CaAl4As4Se (R3m)

CaAl4As4Se was modelled from ZnAl4As4Se (R3m; itself a constructed crystal) by replacing Zn by Ca.

Method
Structure relaxed by HSE06 in our DFT code. Also run on that structure: G0W0@r2SCAN (VASP). Relaxed separately: r2SCAN (our DFT code) and the machine-learned potential PET-OMat-S.

Computing times, on virtual CPUs of a shared AMD EPYC server
Method | k-points | One run
HSE06 (our DFT code) | 5×5×5 | 2.5 min on 4 CPUs
r2SCAN (our DFT code) | 10×10×10 | 2.9 min on 2 CPUs
TASK (VASP) | 10×10×10 | not given
G0W0@r2SCAN (VASP) | 3×3×3 | not given
evGW0@r2SCAN (VASP) | 3×3×3 | not given
PET-OMat-S | n/a | under 1 s on 1 CPU
One run is the wall time to compute the 10-atom cell from scratch, at fixed geometry with those k-points, plus any analysis of its bands, orbitals and charges, which differs between methods. Semilocal runs correct the energies, forces and stresses of HSE06 (our DFT code) for a coarse k-mesh, and a single run's time leaves them out.

A machine-learned potential finds that this structure, once disturbed, distorts and gains at least 59 meV per atom. The G0W0@r2SCAN gap is rough, as its basis and k-mesh aren't fully converged.

Structure
The crystal is trigonal, R3m (No. 160, hexagonal axes), with a = 4.071 Å, c = 51.934 Å. Its sites are Al 3a (0, 0, 0.1968), 3a (0, 0, 0.4047), 3a (0, 0, 0.5928), 3a (0, 0, 0.8007); Ca 3a (0, 0, 0.0005); As 3a (0, 0, 0.0557), 3a (0, 0, 0.2447), 3a (0, 0, 0.4525), 3a (0, 0, 0.8486); Se 3a (0, 0, 0.6393). Ca has 1 As at 2.87 and 3 Se at 2.76 Å.

Stability
At 0 K, PET-OMat-S finds a vibration that is very soft or unstable.

Properties
Property | HSE06 | G0W0@r2SCAN | r2SCAN | PET-OMat-S
Band gap (eV) | 1.90 | 2.21 | 1.61 | n/a
Formation energy (eV/atom) | −0.807 | n/a | −0.830 | −0.662
Volume per atom (Å³) | 24.85 | n/a | 24.77 | 25.46
Harmonic-mean hole mass (m_e) | n/a | n/a | 0.38 | n/a

In HSE06 the gap is direct. The self-consistent evGW0@r2SCAN in the program VASP gives a band gap of 2.27 eV.